Relaxed structures from a DFT study of the gas-phase addition WO2Cl2 + SiH4 → WO(SiH3)(OH)Cl2

They can include metastable forms and fragments. Learned potentials proposed many of the starting structures.

A free molecule (2 Cl, 4 H, 2 O, 1 Si and 1 W atoms, singlet), relaxed in ωB97X-D3(BJ):
10
pbc="F F F"
W -0.609 0.72 -0.355
Cl -0.692 -0.974 -1.894
Cl 0.62 1.687 1.323
O -0.015 1.973 -1.625
H 0.853 2.067 -2.038
O -2.191 0.857 0.179
Si 0.333 -1.295 0.935
H 1.738 -1.39 0.449
H -0.376 -2.56 0.623
H 0.339 -1.085 2.403
